Relaxed surfaces of NiB (Cmcm)

Miller indices refer to the conventional cell with roughly a = 2.9 Å, b = 7.3 Å, c = 3.0 Å. A slab's termination, or an adsorbate's site, needn't be the most stable one. Unless it was free, the lattice is the bulk crystal's, which may come from another functional.

A (111) slab with CH3 added as an adsorbate (B30CH3Ni30), relaxed in r2SCAN with the first 30 atoms held:
64
Lattice="-5.0157 4.0156 0 -6.7868 -4.0156 0 0 0 22.7068" pbc="T T F"
B -10.795 -0.217 5.814
B -6.86 -0.217 5.814
B -2.926 -0.217 5.814
Ni -5.837 -2.155 5.984
Ni -6.918 1.86 5.984
Ni -2.984 1.86 5.984
B -7.822 -1.602 6.276
B -3.888 -1.602 6.276
Ni -8.882 0.239 6.297
Ni -4.947 0.239 6.297
Ni -1.013 0.239 6.297
B -4.969 2.413 6.276
B -6.904 -2.429 7.676
B -7.985 1.586 7.676
B -4.051 1.586 7.676
Ni -10.823 -0.285 7.931
Ni -6.889 -0.285 7.931
Ni -2.955 -0.285 7.931
Ni -8.86 -1.901 8.321
Ni -4.925 -1.901 8.321
Ni -6.007 2.115 8.321
B -8.884 0.241 8.465
B -4.95 0.241 8.465
B -1.015 0.241 8.465
B -7.952 -0.596 9.746
B -4.018 -0.596 9.746
B -5.099 3.419 9.746
Ni -6.874 -2.468 9.871
Ni -7.955 1.548 9.871
Ni -4.021 1.548 9.871
Ni -9.944 -0.079 10.339
Ni -6.015 -0.084 10.336
Ni -2.073 -0.082 10.329
B -4.929 -1.953 10.45
B -8.86 -1.946 10.457
B -6.024 2.061 10.471
B -7.928 -2.801 11.728
B -9 1.226 11.74
B -5.075 1.218 11.734
Ni -4.015 -0.658 11.879
Ni -7.957 -0.643 11.905
Ni -5.109 3.347 11.889
Ni -6.001 -2.276 12.239
Ni -3.119 1.743 12.245
Ni -7.055 1.724 12.345
B -9.927 -0.125 12.514
B -5.978 -0.13 12.522
B -2.034 -0.131 12.525
Ni -5.033 1.232 13.842
Ni -9.064 1.256 13.838
Ni -7.933 -2.78 13.893
B -9.001 -0.946 13.891
B -5.044 -0.931 13.925
B -6.163 3.051 13.913
Ni -10.979 -0.39 14.21
Ni -7.046 -0.383 14.216
Ni -3.106 -0.36 14.21
B -6.023 -2.321 14.363
B -3.163 1.7 14.389
B -7.056 1.753 14.675
C -7.143 1.099 16.136
H -7.177 -0.019 16.174
H -8.048 1.406 16.664
H -6.26 1.365 16.721
